Relaxed structures from a DFT study of these cases:
- Zr in place of one Ru atom 1.3 Å below the Al-terminated RuAl(100) surface
- Zr in place of one Ru atom 4.3 Å below the Al-terminated RuAl(100) surface

They can include metastable forms, forms that only their symmetry keeps from distorting, and reference structures, such as a clean host or a free molecule. Many lattices were held, and may come from another functional. Learned potentials proposed many of the starting structures, and made any amorphous part.

A slab (40 Al, 31 Ru and 1 Zr atoms), relaxed in rev-vdW-DF2 with the first 24 atoms held:
72
Lattice="8.4615 0 0 0 8.4615 0 0 0 25.5" pbc="T T F"
Al 0 0 5.5
Al 4.231 0 5.5
Al 2.115 2.115 5.5
Al 6.346 2.115 5.5
Al 0 4.231 5.5
Al 4.231 4.231 5.5
Al 2.115 6.346 5.5
Al 6.346 6.346 5.5
Ru 2.115 0 6.996
Ru 6.346 0 6.996
Ru 0 2.115 6.996
Ru 4.231 2.115 6.996
Ru 2.115 4.231 6.996
Ru 6.346 4.231 6.996
Ru 0 6.346 6.996
Ru 4.231 6.346 6.996
Al 0 0 8.492
Al 4.231 0 8.492
Al 2.115 2.115 8.492
Al 6.346 2.115 8.492
Al 0 4.231 8.492
Al 4.231 4.231 8.492
Al 2.115 6.346 8.492
Al 6.346 6.346 8.492
Ru 2.115 0 9.982
Ru 6.346 0 9.994
Ru 0.001 2.114 9.99
Ru 4.23 2.114 9.991
Ru 2.115 4.231 9.994
Ru 6.346 4.231 9.976
Ru 0.001 6.347 9.991
Ru 4.23 6.347 9.991
Al 0.037 0 11.484
Al 4.194 0 11.484
Al 2.115 2.078 11.484
Al 6.346 2.139 11.477
Al 4.255 4.231 11.477
Al 8.438 4.231 11.477
Al 6.346 6.322 11.477
Al 2.116 6.382 11.484
Ru 6.347 0 12.905
Ru 2.116 4.23 12.905
Ru 4.235 2.119 12.988
Ru 8.458 2.119 12.988
Ru 6.346 4.23 12.997
Ru 4.235 6.342 12.988
Ru 8.458 6.342 12.988
Ru 2.115 -0.001 13.173
Al 4.397 0 14.383
Al 8.296 0 14.383
Al 2.116 2.28 14.383
Al 2.116 6.18 14.383
Al 6.346 2.104 14.453
Al 0.012 4.23 14.453
Al 4.22 4.23 14.453
Al 6.346 6.358 14.453
Ru 6.347 4.231 15.984
Zr 2.115 8.46 15.956
Ru 6.347 0.001 16.061
Ru 0.078 2.038 16.092
Ru 4.154 2.038 16.092
Ru 2.116 4.231 16.061
Ru 0.078 6.424 16.092
Ru 4.154 6.424 16.093
Al 6.347 2.154 17.267
Al 4.27 4.231 17.268
Al 8.424 4.231 17.267
Al 6.347 6.308 17.268
Al 4.387 0.001 17.517
Al 8.306 0.001 17.518
Al 2.116 2.271 17.517
Al 2.116 6.189 17.518

A slab (40 Al, 31 Ru and 1 Zr atoms), relaxed in rev-vdW-DF2 with the first 24 atoms held:
72
Lattice="8.4615 0 0 0 8.4615 0 0 0 25.5" pbc="T T F"
Al 0 0 5.5
Al 4.231 0 5.5
Al 2.115 2.115 5.5
Al 6.346 2.115 5.5
Al 0 4.231 5.5
Al 4.231 4.231 5.5
Al 2.115 6.346 5.5
Al 6.346 6.346 5.5
Ru 2.115 0 6.996
Ru 6.346 0 6.996
Ru 0 2.115 6.996
Ru 4.231 2.115 6.996
Ru 2.115 4.231 6.996
Ru 6.346 4.231 6.996
Ru 0 6.346 6.996
Ru 4.231 6.346 6.996
Al 0 0 8.492
Al 4.231 0 8.492
Al 2.115 2.115 8.492
Al 6.346 2.115 8.492
Al 0 4.231 8.492
Al 4.231 4.231 8.492
Al 2.115 6.346 8.492
Al 6.346 6.346 8.492
Ru 0 2.115 9.937
Ru 4.231 6.346 9.937
Ru 2.122 0.007 9.995
Ru 6.339 0.007 9.994
Ru 4.231 2.116 10.006
Ru 2.122 4.224 9.994
Ru 6.339 4.224 9.994
Ru 0 6.346 10.118
Al 0 0.146 11.404
Al 0 4.085 11.403
Al 2.261 6.347 11.404
Al 6.2 6.347 11.403
Al 4.231 0.016 11.523
Al 2.131 2.116 11.523
Al 6.331 2.116 11.523
Al 4.231 4.216 11.523
Ru -0.001 2.116 13.013
Ru 4.231 2.116 13.039
Ru 2.038 4.309 13.024
Ru 6.425 4.311 13.024
Ru 4.23 6.347 13.013
Zr 8.46 6.346 13.021
Ru 2.039 8.386 13.025
Ru 6.424 8.384 13.024
Al 4.23 0.003 14.505
Al 2.117 2.116 14.505
Al 6.344 2.116 14.505
Al 4.23 4.23 14.505
Al 0 0.181 14.614
Al 0.001 4.051 14.614
Al 2.295 6.347 14.614
Al 6.165 6.347 14.615
Ru 8.461 6.347 15.879
Ru 4.23 2.117 16.077
Ru 2.109 4.238 16.116
Ru 6.352 4.238 16.116
Ru 2.108 8.456 16.116
Ru 6.352 8.456 16.115
Ru 8.46 2.116 16.188
Ru 4.23 6.347 16.188
Al 4.231 0.017 17.365
Al 2.131 2.116 17.365
Al 6.329 2.116 17.365
Al 4.23 4.216 17.365
Al 0 4.285 17.374
Al 2.062 6.347 17.374
Al 6.398 6.347 17.374
Al -0.001 8.41 17.374
